Relaxed structures from a DFT study of an O vacancy holding one H in amorphous Ga2O3

They can include metastable forms and reference structures, such as a clean host or a free molecule. Learned potentials proposed many of the starting structures, and made any amorphous part.

A periodic cell (Ga72HO107, charge +1), relaxed in HSE06:
180
Lattice="12.7443 0 0 0 12.7443 0 0 0 12.7443" pbc="T T T"
O 3.4 11.168 0.216
O 4.205 3.804 0.518
Ga 7.787 11.976 0.511
O 0.825 12.314 0.534
O 10.578 3.622 0.566
Ga 8.035 7.058 0.717
O 9.781 7.703 0.672
O 8.884 10.468 0.725
Ga 1.668 10.694 0.657
O 0.536 2.324 0.76
O 7.776 5.282 0.794
O 5.132 6.37 0.834
O 6.126 11.273 0.764
Ga 11.712 12.239 0.752
Ga 8.618 3.498 0.862
O 1.616 5.298 0.923
Ga 5.936 4.61 1.028
Ga 1.866 1.165 1.134
Ga 5.891 9.482 1.171
O 12.634 7.508 1.337
O 6.755 2.985 1.392
O 8.117 0.594 1.636
Ga 11.732 2.565 1.585
O 10.947 0.873 1.692
Ga 2.828 4.103 1.679
O 11.486 10.61 1.667
Ga 4.417 11.827 1.657
O 7.039 8.234 1.825
Ga 10.918 7.25 2.009
Ga 1.459 6.737 2.142
O 3.053 7.701 2.058
O 5.106 0.62 2.261
O 1.484 9.925 2.325
O 2.623 2.476 2.403
Ga 9.687 10.312 2.413
Ga 6.687 1.579 2.539
O 4.622 10.143 2.451
O 9.165 3.017 2.585
O 2.644 12.713 2.568
Ga 4.563 6.576 2.659
O 5.726 5.116 2.918
Ga 9.394 1.074 3.036
Ga 3.099 9.275 3.007
O 11.931 3.58 3.141
O 3.097 5.342 3.061
O 10.354 5.976 3.06
O 10.602 8.75 3.119
Ga 12.53 10.086 3.149
Ga 3.896 1.539 3.341
Ga 10.185 4.248 3.484
O 8.051 10.049 3.562
O 9.892 11.849 3.587
Ga 7.016 8.512 3.782
O 0.014 11.766 3.839
O 0.892 6.575 3.91
O 5.293 7.813 3.897
O 7.695 1.086 4.02
O 5.462 2.384 3.994
Ga 1.639 12.674 4.205
O 8.274 7.267 4.344
O 10.495 1.598 4.446
Ga 5.581 4.134 4.436
Ga 0.057 2.913 4.597
Ga 11.516 0.137 4.654
Ga 9.92 8.048 4.731
Ga 2.263 5.471 4.774
O 3.033 9.136 4.766
O 12.598 9.26 4.837
O 0.397 1.167 4.885
Ga 8.882 11.074 4.947
O 3.059 1.305 4.987
O 1.692 3.708 4.977
O 9.335 4.429 5.142
Ga 0.071 7.354 5.397
O 2.528 11.627 5.411
Ga 6.853 0.877 5.587
Ga 8.146 5.822 5.55
O 3.321 6.742 5.646
O 9.902 9.688 5.583
O 4.177 4.269 5.696
O 6.597 4.939 5.733
Ga 4.533 8.247 5.659
O 11.023 6.992 5.798
O 6.354 9.334 5.822
O 5.374 12.412 5.83
Ga 3.017 2.876 6.124
O 11.927 3.604 6.079
Ga 2.013 9.948 6.132
O 7.866 12.024 6.103
O 10.941 11.99 6.238
Ga 11.637 10.182 6.304
Ga 3.652 0.072 6.396
Ga 10.151 3.522 6.537
O 1.021 5.819 6.451
Ga 6.381 11.022 6.585
O 1.054 8.248 6.779
O 8.492 7.06 6.918
O 5.609 7.189 6.879
O 6.997 2.055 6.968
Ga 5.111 5.385 7.002
O 0.545 10.781 7.092
Ga 0.453 4.27 7.237
O 3.482 9.285 7.185
O 4.048 1.741 7.257
Ga 2.413 6.939 7.263
Ga 7.095 8.253 7.345
O 9.786 1.963 7.393
Ga 10.669 0.317 7.727
O 2.014 3.345 7.661
Ga 10.252 6.831 7.66
O 11.218 8.93 7.672
O 9.756 4.888 7.787
O 8.187 9.909 7.938
O 2.853 12.019 7.993
O 3.581 5.716 8.09
O 12.423 0.701 8.239
Ga 5.464 2.312 8.257
O 5.667 10.834 8.273
Ga 8.155 1.522 8.401
O 5.72 4.179 8.386
Ga 0.067 8.177 8.415
Ga 0.972 12.046 8.359
O 11.94 6.531 8.536
Ga 3.857 10.504 8.517
O 12.39 3.848 8.821
Ga 9.836 9.583 8.831
O 9.229 0.065 8.907
O 6.408 0.905 9.055
O 1.948 7.389 9.073
O 6.683 8.353 9.242
O 9.594 7.745 9.296
O 11.013 11.034 9.293
Ga 2.59 3.18 9.424
Ga 9.001 4.442 9.396
Ga 12.5 2.091 9.53
Ga 7.067 10.176 9.495
O 8.123 2.868 9.717
O 0.484 9.342 9.731
O 7.664 5.63 9.846
Ga 3.232 6.206 9.836
O 1.526 1.786 9.99
O 4.222 2.568 9.997
Ga 11.977 5.381 9.994
Ga 5.989 4.892 10.065
Ga 7.98 7.388 10.11
O 3.507 9.679 10.142
O 1.049 11.873 10.24
Ga 5.697 0.136 10.506
O 2.41 4.698 10.523
O 4.958 6.341 10.548
O 8.84 10.254 10.519
Ga 9.798 11.983 10.494
O 3.959 12.259 10.521
O 11.086 1.883 10.63
O 10.291 4.846 10.616
Ga 2.006 8.675 10.572
Ga 12.28 10.668 10.69
Ga 2.348 0.367 10.899
O 6.214 11.108 10.865
O 12.696 4.161 11.323
O 0.108 6.694 11.256
O 2.743 7.209 11.549
Ga 4.462 10.578 11.481
Ga 7.491 2.623 11.608
Ga 11.039 3.402 11.597
O 6.072 3.906 11.584
O 11.189 9.195 11.601
O 8.562 0.059 11.717
O 11.231 11.881 11.744
O 7.92 8.007 11.831
O 6.016 1.345 11.852
Ga 4.521 2.542 11.906
Ga 1.248 5.315 11.879
H 9.004 0.83 12.108
Ga 4.497 7.236 12.132
Ga 9.407 9.216 12.13
O 1.097 9.454 12.163
Ga 12.469 8.135 12.327
O 3.017 1.314 12.38
O 5.021 8.975 12.382

A periodic cell (Ga72HO107, charge +1), relaxed in r2SCAN:
180
Lattice="12.7443 0 0 0 12.7443 0 0 0 12.7443" pbc="T T T"
O 0.955 12.315 0.116
O 3.46 11.104 0.313
Ga 7.821 12.185 0.354
O 10.484 3.449 0.648
O 4.34 3.695 0.621
O 7.864 5.338 0.633
Ga 8.126 7.121 0.614
O 9.869 7.747 0.586
O 8.913 10.635 0.596
Ga 1.68 10.7 0.629
O 6.219 11.237 0.589
O 5.187 6.258 0.776
Ga 11.718 12.566 0.758
Ga 6.071 4.517 0.926
O 1.751 5.363 0.97
Ga 6.005 9.468 1.081
O 7.104 2.927 1.249
Ga 8.771 3.823 1.206
Ga 1.661 1.126 1.317
O 12.719 7.617 1.276
O 10.203 0.799 1.393
Ga 4.674 11.8 1.547
O 11.595 10.848 1.6
Ga 2.948 4.159 1.736
O 7.098 8.184 1.758
O 7.698 0.275 1.944
O 12.658 1.16 1.876
Ga 11.018 7.416 1.923
Ga 11.162 2.32 2.149
Ga 1.502 6.847 2.113
O 3.158 7.692 2.055
O 4.961 0.694 2.166
O 1.528 9.978 2.322
Ga 9.758 10.421 2.258
O 2.398 2.572 2.385
O 4.795 10.141 2.436
Ga 6.557 1.666 2.541
Ga 4.726 6.535 2.603
O 2.496 0.037 2.672
O 6.012 5.114 2.833
O 9.311 3.468 2.874
Ga 3.202 9.325 2.933
Ga 9.153 0.711 3.044
O 10.735 8.933 3.011
Ga 12.527 10.093 3.115
O 12.023 3.696 3.231
O 3.406 5.25 3.164
Ga 3.707 1.542 3.287
O 10.66 6.335 3.291
O 8.099 9.994 3.468
O 9.872 11.774 3.611
O 5.277 2.533 3.714
Ga 10.443 4.58 3.747
Ga 7.111 8.46 3.711
O 5.404 7.755 3.843
O 1.019 6.528 3.879
O 10.585 1.522 3.967
O 12.725 11.668 4.035
O 7.669 1.428 4.101
O 8.348 7.211 4.319
Ga 1.56 12.663 4.294
Ga 5.583 4.2 4.365
Ga 0.192 2.949 4.635
Ga 10.098 7.869 4.588
Ga 11.505 0.138 4.695
O 3.147 9.174 4.704
Ga 2.393 5.467 4.784
O 12.709 9.169 4.797
Ga 8.923 10.865 4.938
O 0.352 1.178 5.021
O 3.083 1.324 5.045
O 1.82 3.706 4.999
O 9.528 4.606 5.349
Ga 0.172 7.281 5.407
O 2.568 11.609 5.406
O 9.978 9.507 5.51
Ga 6.935 0.818 5.62
Ga 8.15 5.838 5.602
O 3.397 6.78 5.609
Ga 4.633 8.221 5.566
O 4.265 4.246 5.75
O 6.675 4.822 5.729
O 6.367 9.317 5.754
O 5.426 12.409 5.793
O 11.136 6.932 5.855
Ga 2.007 9.899 6.035
O 7.922 11.967 5.992
O 12.035 3.657 6.129
Ga 3.087 2.87 6.201
O 10.849 11.91 6.19
Ga 11.671 10.089 6.253
Ga 3.698 0.04 6.388
O 1.159 5.838 6.454
Ga 6.428 10.982 6.543
Ga 10.293 3.626 6.736
O 5.736 7.132 6.778
O 1.073 8.252 6.807
Ga 5.22 5.345 7.022
O 8.533 7.037 6.968
O 0.556 10.766 7.01
O 6.979 1.873 7.124
O 3.48 9.129 7.161
O 4.1 1.685 7.332
O 9.905 1.926 7.282
Ga 0.543 4.355 7.313
Ga 2.56 7.094 7.263
Ga 7.141 8.251 7.315
O 2.064 3.338 7.735
Ga 10.301 6.87 7.711
O 11.2 8.88 7.67
O 8.126 9.935 7.815
Ga 10.704 12.729 7.855
O 9.82 4.9 8.006
O 3.698 5.799 8.045
O 2.897 11.94 7.976
O 12.445 0.667 8.099
O 5.633 10.873 8.206
Ga 8.37 1.67 8.329
Ga 1.012 12.008 8.291
Ga 5.47 2.3 8.356
Ga 0.057 8.154 8.437
O 5.775 4.144 8.462
Ga 3.852 10.384 8.463
O 11.982 6.486 8.604
Ga 9.77 9.675 8.79
O 12.428 3.864 8.867
O 9.221 0.174 9.027
O 11.015 11.117 8.983
O 1.988 7.353 9.096
O 6.649 8.363 9.195
Ga 12.444 2.059 9.332
O 9.602 7.807 9.312
O 6.397 1.147 9.522
Ga 2.506 3.101 9.544
Ga 7.022 10.211 9.477
Ga 9.159 4.459 9.673
O 8.263 2.85 9.783
Ga 3.325 6.154 9.79
O 0.403 9.326 9.771
O 7.761 5.641 9.987
O 1.369 1.747 10.063
O 4.14 2.497 10.122
Ga 12.001 5.372 10.133
Ga 7.973 7.443 10.082
O 3.494 9.584 10.1
O 0.85 11.856 10.139
Ga 6.119 4.822 10.158
O 10.922 1.984 10.386
O 8.731 10.232 10.373
Ga 5.271 0.099 10.521
O 2.487 4.69 10.528
Ga 12.053 10.823 10.528
O 5.033 6.248 10.586
Ga 1.959 8.622 10.554
O 5.974 11.121 10.746
O 3.578 12.226 10.678
Ga 9.923 0.427 10.77
O 10.441 4.734 10.893
Ga 1.932 0.292 11.186
Ga 7.123 2.044 11.177
O 0.128 6.796 11.263
O 0.129 4.272 11.453
Ga 4.34 10.498 11.489
O 6.28 3.687 11.579
O 2.762 7.107 11.557
O 11.185 9.412 11.589
O 8.326 0.65 11.739
O 11.133 12.133 11.687
O 7.912 8.107 11.804
Ga 11.483 3.136 11.886
Ga 1.417 5.521 11.887
Ga 4.275 2.403 12.032
Ga 9.35 9.416 11.961
O 5.646 1.119 12.057
Ga 4.522 7.181 12.131
Ga 12.467 8.28 12.246
O 1.261 9.357 12.202
H 12.363 1.913 12.433
O 5.018 8.92 12.366
O 2.663 1.509 12.5

A periodic cell (Ga72HO107, charge +1), relaxed in HSE06:
180
Lattice="12.7443 0 0 0 12.7443 0 0 0 12.7443" pbc="T T T"
O 0.961 12.311 0.12
O 3.471 11.102 0.313
Ga 7.833 12.181 0.349
O 10.46 3.427 0.637
O 4.341 3.7 0.614
Ga 8.14 7.112 0.603
O 9.874 7.738 0.597
O 8.926 10.633 0.591
Ga 1.69 10.7 0.627
O 6.238 11.221 0.589
O 7.855 5.337 0.655
O 5.164 6.255 0.785
Ga 11.719 12.571 0.757
Ga 6.062 4.522 0.952
O 1.754 5.365 0.96
Ga 5.996 9.454 1.069
Ga 8.759 3.817 1.21
Ga 1.655 1.133 1.324
O 7.092 2.939 1.279
O 12.722 7.609 1.273
O 10.201 0.787 1.398
Ga 4.699 11.789 1.536
O 11.601 10.858 1.611
Ga 2.949 4.163 1.728
O 7.095 8.169 1.732
O 7.697 0.285 1.926
O 12.648 1.173 1.854
Ga 11.027 7.419 1.927
Ga 1.499 6.836 2.117
O 3.143 7.697 2.075
O 4.96 0.668 2.195
Ga 11.145 2.317 2.151
Ga 9.774 10.418 2.248
O 1.533 9.99 2.324
O 2.41 2.578 2.378
O 4.792 10.129 2.417
Ga 6.549 1.657 2.544
Ga 4.703 6.538 2.608
O 2.476 0.059 2.687
O 5.981 5.118 2.845
O 9.331 3.471 2.867
Ga 3.2 9.331 2.941
Ga 9.147 0.69 3.039
O 10.742 8.935 3.008
Ga 12.535 10.108 3.121
O 12.015 3.686 3.239
O 3.375 5.263 3.154
Ga 3.701 1.54 3.292
O 10.665 6.339 3.291
O 8.094 9.96 3.455
O 9.848 11.756 3.606
O 5.272 2.535 3.706
Ga 10.448 4.587 3.745
Ga 7.122 8.419 3.67
O 5.408 7.756 3.834
O 1.011 6.535 3.883
O 10.573 1.502 3.957
O 12.719 11.678 4.044
O 7.657 1.397 4.096
O 8.356 7.201 4.32
Ga 1.552 12.671 4.304
Ga 5.593 4.189 4.373
Ga 0.197 2.961 4.64
Ga 10.102 7.873 4.587
Ga 11.504 0.147 4.707
O 3.168 9.203 4.712
Ga 2.385 5.48 4.785
O 12.703 9.177 4.796
Ga 8.898 10.833 4.915
O 0.346 1.19 5.013
O 1.822 3.718 5.013
O 3.087 1.336 5.055
O 9.538 4.613 5.347
Ga 0.174 7.291 5.412
O 2.558 11.626 5.42
O 9.981 9.51 5.502
Ga 6.944 0.791 5.623
Ga 8.155 5.834 5.608
O 3.386 6.797 5.601
Ga 4.643 8.222 5.56
O 4.273 4.252 5.749
O 6.686 4.813 5.73
O 6.351 9.312 5.782
O 5.428 12.405 5.818
O 11.139 6.946 5.855
Ga 2.02 9.91 6.048
O 7.913 11.936 5.976
O 12.048 3.67 6.132
Ga 3.097 2.879 6.206
Ga 11.676 10.092 6.248
O 10.869 11.915 6.199
Ga 3.7 0.049 6.392
O 1.163 5.847 6.462
Ga 6.422 10.973 6.559
Ga 10.31 3.645 6.736
O 5.739 7.12 6.764
O 1.071 8.258 6.807
Ga 5.221 5.343 7.024
O 8.532 7.041 6.963
O 0.563 10.762 7.021
O 7.001 1.845 7.126
O 3.472 9.134 7.168
O 4.112 1.693 7.332
O 9.928 1.947 7.273
Ga 0.563 4.356 7.312
Ga 2.563 7.108 7.261
Ga 7.134 8.247 7.312
O 2.077 3.34 7.742
Ga 10.303 6.878 7.707
O 11.199 8.892 7.666
O 8.114 9.931 7.822
Ga 10.727 12.712 7.866
O 9.825 4.91 8.004
O 3.705 5.819 8.041
O 2.9 11.94 7.976
O 12.454 0.665 8.115
O 5.629 10.864 8.217
Ga 8.409 1.683 8.312
Ga 5.496 2.295 8.337
Ga 1.02 12.006 8.298
Ga 0.052 8.164 8.433
O 5.771 4.137 8.46
Ga 3.85 10.385 8.466
O 11.975 6.502 8.611
Ga 9.759 9.675 8.783
O 12.441 3.87 8.862
O 9.248 0.193 9.024
O 11.005 11.108 8.993
O 1.994 7.363 9.092
O 6.653 8.353 9.191
Ga 12.448 2.068 9.335
O 9.599 7.812 9.298
O 6.377 1.145 9.526
Ga 7.012 10.199 9.482
Ga 2.507 3.102 9.554
Ga 9.153 4.461 9.663
O 8.264 2.848 9.762
Ga 3.318 6.154 9.784
O 0.395 9.317 9.782
O 7.754 5.638 9.974
O 1.367 1.753 10.071
O 4.133 2.515 10.147
Ga 11.995 5.376 10.127
Ga 7.979 7.437 10.07
O 3.48 9.596 10.101
O 0.846 11.855 10.141
Ga 6.119 4.81 10.16
O 10.93 1.991 10.388
O 8.719 10.22 10.371
Ga 5.259 0.099 10.529
O 2.461 4.703 10.511
Ga 12.05 10.822 10.531
O 5.021 6.223 10.592
Ga 1.957 8.62 10.553
O 5.958 11.119 10.743
O 3.569 12.232 10.688
Ga 9.93 0.442 10.774
O 10.435 4.739 10.877
Ga 1.925 0.295 11.193
Ga 7.115 2.033 11.156
O 0.127 6.798 11.263
O 0.113 4.285 11.455
O 2.763 7.108 11.548
Ga 4.333 10.493 11.486
O 6.309 3.677 11.572
O 11.188 9.415 11.602
O 8.325 0.648 11.729
O 11.136 12.141 11.685
O 7.941 8.089 11.793
Ga 11.478 3.143 11.887
Ga 1.409 5.525 11.881
Ga 4.268 2.395 12.041
Ga 9.353 9.415 11.953
O 5.641 1.119 12.057
Ga 4.519 7.169 12.127
Ga 12.474 8.281 12.245
O 1.264 9.356 12.204
H 12.363 1.916 12.428
O 5.017 8.908 12.355
O 2.655 1.507 12.509
